Relaxed surfaces of Hf3TiN (C2/m)

Miller indices refer to the conventional cell with roughly a = 7.4 Å, b = 9.8 Å, c = 6.0 Å, beta = 125.2°. A slab's termination, or an adsorbate's site, needn't be the most stable one. Unless it was free, the lattice is the bulk crystal's, which may come from another functional.

A (11-1) slab (12 Hf, 4 N and 4 Ti atoms), relaxed in RPBE:
20
Lattice="6.1946 0 0 2.3464 5.8764 0 0 0 22.6461" pbc="T T F"
Hf 5.85 1.197 7.498
Ti 6.993 4.158 7.674
Hf 2.769 0.616 7.785
Hf 3.915 3.58 7.791
N 5.808 2.961 8.836
N 6.974 5.845 8.847
Hf 1.48 2.259 9.896
Hf 2.67 5.192 9.897
Ti 5.748 4.667 10.088
Hf 4.541 1.728 10.162
Hf 3.711 3.657 12.484
Ti 2.504 0.718 12.558
Hf 5.582 0.193 12.749
Hf 6.772 3.126 12.75
N 2.444 2.423 13.81
N 3.625 5.416 13.799
Hf 4.337 1.805 14.855
Hf 5.483 4.769 14.861
Ti 1.259 1.226 14.973
Hf 2.402 4.187 15.148

A (11-1) slab with CO added as an adsorbate (1 C, 12 Hf, 4 N, 1 O and 4 Ti atoms), relaxed in RPBE with the first 10 atoms held:
22
Lattice="6.1946 0 0 2.3464 5.8764 0 0 0 22.6461" pbc="T T F"
Hf 5.85 1.197 6.248
Ti 6.993 4.158 6.424
Hf 2.769 0.616 6.535
Hf 3.915 3.58 6.541
N 5.808 2.961 7.586
N 6.974 5.845 7.597
Hf 1.48 2.259 8.646
Hf 2.67 5.192 8.647
Ti 5.748 4.667 8.838
Hf 4.541 1.728 8.912
Hf 3.709 3.675 11.224
Ti 2.492 0.747 11.267
Hf 5.558 0.186 11.525
Hf 6.728 3.113 11.504
N 2.483 2.406 12.527
N 3.604 5.44 12.558
Hf 5.484 4.837 13.58
Hf 4.491 1.94 13.695
Ti 1.29 1.271 13.765
Hf 2.318 4.107 13.878
C 6.517 3.082 14.436
O 6.113 1.85 15.091

A (11-1) slab (12 Hf, 4 N and 4 Ti atoms), relaxed in r2SCAN:
20
Lattice="6.1252 0 0 2.3239 5.8141 0 0 0 22.5635" pbc="T T F"
Hf 5.781 1.185 7.5
Ti 6.915 4.113 7.671
Hf 2.734 0.606 7.784
Hf 3.869 3.538 7.795
N 5.744 2.927 8.823
N 6.897 5.78 8.832
Hf 1.462 2.229 9.873
Hf 2.64 5.131 9.873
Hf 4.488 1.707 10.138
Ti 5.682 4.617 10.068
Hf 3.68 3.618 12.425
Ti 2.486 0.708 12.496
Hf 5.529 0.193 12.69
Hf 6.706 3.096 12.691
N 2.424 2.398 13.741
N 3.595 5.359 13.732
Hf 4.3 1.787 14.769
Hf 5.435 4.719 14.78
Ti 1.254 1.212 14.893
Hf 2.388 4.14 15.064

A (11-1) slab with CO added as an adsorbate (1 C, 12 Hf, 4 N, 1 O and 4 Ti atoms), relaxed in r2SCAN with the first 10 atoms held:
22
Lattice="6.1252 0 0 2.3239 5.8141 0 0 0 22.5635" pbc="T T F"
Hf 5.781 1.185 6.25
Ti 6.915 4.113 6.421
Hf 2.734 0.606 6.534
Hf 3.869 3.538 6.545
N 5.744 2.927 7.573
N 6.897 5.78 7.582
Hf 1.462 2.229 8.623
Hf 2.64 5.131 8.623
Ti 5.682 4.617 8.818
Hf 4.488 1.707 8.888
Ti 2.486 0.742 11.208
Hf 3.694 3.639 11.17
Hf 5.516 0.191 11.467
Hf 6.678 3.088 11.452
N 2.478 2.384 12.464
N 3.591 5.389 12.489
Hf 5.45 4.791 13.505
Hf 4.46 1.919 13.611
Ti 1.293 1.257 13.686
Hf 2.322 4.072 13.8
C 6.477 3.056 14.347
O 6.064 1.831 14.981

A (31-1) slab (30 Hf, 10 N and 10 Ti atoms), relaxed in r2SCAN:
50
Lattice="6.9465 0 0 3.3383 10.9233 0 0 0 25.3656" pbc="T T F"
Ti 3.869 4.419 7.841
Hf 7.715 4.478 7.839
Hf 5.938 9.88 7.781
Hf 9.134 9.906 7.837
N 2.491 3.016 7.929
N 7.606 8.426 7.953
Hf 0.946 1.439 8.243
Ti 6.184 6.962 8.364
Hf 4.038 1.43 8.511
Hf 2.201 6.897 8.538
Hf 6.032 3.214 9.946
Hf 4.228 8.704 9.957
Ti 7.355 8.729 10.093
Hf 2.247 3.303 10.187
N 5.876 7.223 10.347
N 0.69 1.702 10.373
Ti 6.128 0.234 10.608
Hf 4.309 5.652 10.556
Hf 2.34 0.237 10.729
Hf 7.481 5.734 10.768
Hf 4.295 2.069 12.291
Hf 2.501 7.506 12.279
Ti 7.408 2.026 12.367
Hf 5.672 7.564 12.465
N 5.936 0.57 12.644
N 4.106 6.012 12.722
Hf 7.708 9.942 12.901
Ti 2.634 4.557 12.999
Hf 5.747 4.514 13.075
Hf 3.933 10 13.087
Hf 2.561 0.849 14.598
Hf 7.702 6.346 14.636
Hf 5.733 0.931 14.81
Ti 3.914 6.349 14.757
N 2.405 4.881 14.992
N 7.505 10.284 15.019
Hf 7.795 3.28 15.178
Ti 6.025 8.778 15.273
Hf 4.01 3.368 15.42
Hf 9.152 8.802 15.409
Hf 4.233 10.61 16.828
Hf 6.004 5.153 16.855
Ti 7.196 10.544 17.002
Hf 2.15 5.143 17.123
N 7.551 3.567 17.437
N 5.775 9.08 17.413
Hf 2.327 2.105 17.527
Ti 6.173 2.164 17.525
Hf 4.246 7.6 17.528
Hf 7.442 7.626 17.585

A (110) slab (18 Hf, 6 N and 6 Ti atoms), relaxed in r2SCAN with the first 10 atoms held:
30
Lattice="5.978 0 0 2.0911 5.7572 0 0 0 29.4004" pbc="T T F"
Hf 2.355 2.846 12.62
Hf 6.415 5.311 12.857
Hf 3.45 5.711 13.083
Hf 5.419 2.419 13.32
N 1.361 1.833 14.28
Ti 3.151 1.262 15.216
Hf 7.337 3.757 15.404
Hf 4.324 4.14 15.657
Ti 0.44 0.878 15.844
N 2.23 0.307 16.78
Hf 4.348 0.156 7.487
Hf 2.407 2.599 7.956
Hf 5.41 3.01 8.119
Hf 3.569 5.528 8.249
N 5.516 4.953 9.144
Ti 7.326 4.378 10.073
Hf 3.47 1.112 10.274
Hf 6.445 1.543 10.507
Ti 4.621 4.012 10.739
N 6.417 3.435 11.667
Hf 6.253 5.479 17.703
Hf 2.206 2.19 17.984
Hf 5.212 2.56 18.247
Hf 3.346 5.088 18.48
N 5.302 4.517 19.428
Hf 3.334 0.817 20.342
Ti 7.095 4.001 20.395
Hf 6.29 1.128 20.791
Ti 4.39 3.692 20.992
N 6.015 2.988 21.604

A (021) slab (18 Hf, 6 N and 6 Ti atoms), relaxed in r2SCAN:
30
Lattice="6.9465 0 0 -0.2496 7.308 0 0 0 24.0535" pbc="T T F"
Hf 5.761 6.51 7.707
Hf 2.345 2.652 7.933
Hf 2.458 6.267 7.866
Ti 6.277 2.625 8.039
N 5.962 4.552 8.078
N 0.772 2.684 9.426
Hf 4.282 4.356 9.374
Ti 0.588 4.754 9.38
Hf 1.043 0.497 9.646
Hf 4.16 0.981 9.559
Hf 2.292 2.909 11.035
Hf 6.168 2.522 11.094
N 2.615 0.785 11.214
Ti 2.635 6.087 11.338
Hf 5.666 6.365 11.291
Ti 4.055 0.983 12.716
Hf 1.024 0.705 12.763
N 4.075 6.286 12.84
Hf 4.398 4.162 13.018
Hf 0.523 4.548 12.959
Hf 5.647 6.574 14.408
Hf 2.531 6.09 14.494
N 5.918 4.387 14.628
Ti 6.102 2.317 14.674
Hf 2.408 2.714 14.68
N 0.728 2.518 15.976
Ti 0.413 4.445 16.015
Hf 4.346 4.419 16.121
Hf 4.232 0.803 16.187
Hf 0.929 0.56 16.347

A (001) slab (18 Hf, 6 N and 6 Ti atoms), relaxed in r2SCAN:
30
Lattice="6.1252 0 0 -1.7604 5.8667 0 0 0 27.7899" pbc="T T F"
N 1.65 2.218 7.649
Hf 0.364 0.49 7.762
Hf 3.394 0.899 7.758
Hf -0.115 3.509 7.758
Ti 2.839 3.815 8.152
Ti 1.564 2.103 9.903
Hf 4.602 2.388 10.138
Hf 0.965 5.094 10.138
N 2.765 3.717 10.214
Hf 4.046 5.439 10.533
Hf 2.646 3.557 12.395
Hf 3.88 0.745 12.675
Hf -0.402 3.93 12.675
N 3.936 5.29 12.704
Ti 0.786 1.056 13.004
Ti 3.862 5.191 14.785
N 0.712 0.957 15.086
Hf 5.05 2.317 15.115
Hf 0.768 5.503 15.115
Hf 2.001 2.69 15.394
Hf 0.602 0.809 17.257
N 1.883 2.531 17.576
Hf 3.683 1.153 17.652
Hf 0.046 3.859 17.652
Ti 3.083 4.144 17.887
Ti 1.809 2.432 19.638
Hf 4.763 2.738 20.032
Hf 1.254 5.349 20.032
Hf 4.284 5.758 20.028
N 2.997 4.029 20.14

A (131) slab (30 Hf, 10 N and 10 Ti atoms), relaxed in r2SCAN:
50
Lattice="6.9465 0 0 3.0954 11.3853 0 0 0 26.0855" pbc="T T F"
N 5.96 4.038 7.926
Hf 2.343 2.183 8.274
Hf 3.891 7.915 8.264
Ti 6.247 2.257 8.408
Hf 7.706 7.88 8.353
Hf 4.23 4.687 8.821
Ti 7.55 4.739 8.809
Hf 9.295 10.451 8.825
Hf 5.702 10.11 9.112
N 7.714 2.847 9.652
N 2.328 8.471 9.689
Hf 4.178 1.109 10.374
Hf 5.701 6.882 10.368
Hf 1.029 0.853 10.583
Ti 2.586 6.644 10.571
Hf 2.368 3.531 11.03
Ti 3.801 9.109 11.045
Hf 7.705 9.045 11.141
Hf 6.114 3.316 11.206
N 4.101 7.262 11.918
N 2.617 1.557 11.963
Hf 7.53 5.514 12.678
Hf 9.04 11.189 12.669
Hf 4.368 5.293 12.78
Ti 5.957 11.09 12.787
Ti 4.078 2.186 13.298
Hf 5.667 7.983 13.306
Hf 0.995 2.087 13.416
Hf 2.505 7.762 13.407
N 4.323 0.334 14.123
N 5.934 6.014 14.168
Hf 2.33 4.231 14.944
Hf 3.921 9.96 14.88
Ti 6.234 4.166 15.041
Hf 7.667 9.745 15.055
Hf 5.911 1.038 15.503
Ti 7.449 6.632 15.515
Hf 2.762 0.782 15.712
Hf 4.334 6.393 15.718
N 7.707 4.804 16.396
N 9.267 10.429 16.434
Hf 4.333 3.165 16.973
Hf 7.687 2.824 17.26
Ti 2.485 8.537 17.276
Hf 5.805 8.589 17.265
Hf 2.329 5.396 17.733
Ti 3.788 11.019 17.678
Hf 6.144 5.361 17.821
Hf 7.692 11.093 17.811
N 4.075 9.237 18.16

A (11-2) slab (24 Hf, 8 N and 8 Ti atoms), relaxed in r2SCAN:
40
Lattice="6.1252 0 0 0.5635 10.2408 0 0 0 26.0864" pbc="T T F"
Hf 2.351 7.328 7.709
Ti 5.318 7.971 7.815
N 4.234 6.32 8.165
Hf 6.125 5.366 8.782
Hf 3.013 4.735 8.945
Hf 3.364 9.891 8.949
Hf 5.85 0.398 8.98
N 5.251 8.931 9.591
Ti 4.085 7.304 10.191
Hf 1.01 7.89 10.203
Hf 3.858 2.271 10.383
Ti 0.814 2.908 10.493
N 5.773 1.288 10.948
Hf 1.493 0.189 11.583
Hf 5.091 9.834 11.565
Hf 5.006 4.86 11.67
Hf 2.018 5.438 11.741
N 0.728 3.778 12.345
Ti 5.661 2.178 12.862
Hf 2.604 2.712 12.983
Hf 6.129 7.409 13.104
Ti 3.071 7.943 13.224
N 1.879 6.343 13.741
Hf 0.589 4.683 14.345
Hf 3.726 5.261 14.416
Hf 3.641 0.287 14.521
Hf 1.114 9.932 14.504
N 2.959 8.832 15.139
Ti 1.793 7.212 15.593
Hf 4.875 7.85 15.704
Hf 1.597 2.231 15.883
Ti 4.647 2.816 15.895
N 3.481 1.189 16.496
Hf 5.369 0.23 17.138
Hf 5.719 5.386 17.141
Hf 2.882 9.723 17.107
Hf 2.607 4.755 17.305
N 4.498 3.8 17.921
Ti 3.414 2.149 18.271
Hf 0.256 2.793 18.378

A (31-3) slab (36 Hf, 12 N and 12 Ti atoms), relaxed in r2SCAN with the first 28 atoms held:
60
Lattice="6.2614 0 0 -2.2734 15.0183 0 0 0 27.3411" pbc="T T F"
Hf 2.547 10.998 11.248
Hf 0.145 3.732 11.298
Hf 3.284 3.727 11.271
Ti -0.595 11.018 11.355
Ti 1.751 6.184 12.238
Hf 4.87 6.205 12.345
Hf 1.011 13.47 12.295
Hf 4.133 13.475 12.322
N 0.969 11.285 12.73
N 4.175 11.287 12.737
Hf 2.547 1.349 13.122
Hf 1.011 9.097 13.145
Ti 5.666 1.37 13.229
Hf 4.133 9.102 13.172
Ti -0.522 11.554 14.112
Hf 1.011 3.822 14.169
Hf 4.133 3.827 14.196
Hf 2.597 11.575 14.219
N 0.969 1.637 14.604
N 4.175 1.639 14.611
Hf 0.274 6.719 14.996
Hf -1.263 14.467 15.019
Hf 1.86 14.472 15.046
Ti 3.393 6.74 15.103
Ti 5.739 1.906 15.986
Hf -1.263 9.192 16.043
Hf 2.597 1.926 16.093
Hf 1.86 9.197 16.07
Hf 0.654 0.31 7.648
Ti 3.794 0.336 7.804
Hf 2.182 2.748 8.706
Hf 5.301 2.729 8.69
N 2.273 0.561 9.078
N 5.369 0.572 9.089
Hf 4.839 5.712 9.399
Hf -0.072 13.4 9.498
Hf 3.054 13.428 9.451
Ti 1.71 5.686 9.566
Ti 3.836 0.811 10.423
Hf 0.704 0.837 10.539
Hf 0.117 8.128 10.486
Hf 3.239 8.09 10.471
N 0.188 5.929 10.869
N 3.278 5.917 10.873
N 1.866 7.007 16.468
N 4.956 6.995 16.472
Hf -1.821 12.087 16.802
Hf 1.905 4.834 16.87
Hf 5.027 4.796 16.855
Ti 1.307 12.113 16.918
Ti 3.434 7.238 17.775
Hf 2.942 14.542 17.844
Hf 0.305 7.212 17.942
Hf -0.184 14.515 17.89
N -0.226 12.352 18.252
N 2.87 12.363 18.263
Hf 2.962 10.176 18.635
Hf -0.157 10.194 18.651
Ti 1.35 12.588 19.537
Hf -1.771 12.614 19.693

A (13-1) slab (24 Hf, 8 N and 8 Ti atoms), relaxed in r2SCAN with the first 16 atoms held:
40
Lattice="6.2614 0 0 -0.5587 9.8966 0 0 0 26.2231" pbc="T T F"
N 0.969 7.453 11.093
N 4.175 7.46 11.097
Ti 5.739 8.675 11.792
Hf 2.597 8.77 11.847
Hf 0.145 3.649 12.012
Hf 3.284 3.625 11.999
Hf 1.011 6.338 13.022
Hf 4.133 6.362 13.036
Hf 4.82 1.217 13.187
Ti 1.678 1.312 13.242
N 0.187 2.534 13.941
N 3.242 2.527 13.937
Ti 1.751 3.749 14.636
Hf 4.87 3.844 14.691
Hf 4.999 8.596 14.842
Hf 1.86 8.62 14.856
Hf 1.288 1.251 7.55
Ti 4.47 1.355 7.708
N 2.905 2.534 8.167
N 6 2.535 8.207
Hf 1.325 3.717 9.114
Ti 4.457 3.601 9.157
Hf 0.979 8.533 9.195
Hf 4.14 8.591 9.196
Hf 2.897 1.222 10.128
Hf 6.034 1.193 10.193
Hf 2.588 6.152 10.395
Ti 5.703 6.195 10.471
Hf 3.335 1.323 15.824
Hf 0.223 1.367 15.818
Hf 0.254 6.184 15.956
Ti 3.354 6.302 15.99
N 1.839 7.471 16.781
N 4.922 7.46 16.777
Ti 3.395 8.614 17.433
Hf 3.366 3.897 17.473
Hf 0.271 8.724 17.563
Hf 0.269 3.799 17.696
Hf 1.787 6.246 18.597
Hf 4.975 6.218 18.572
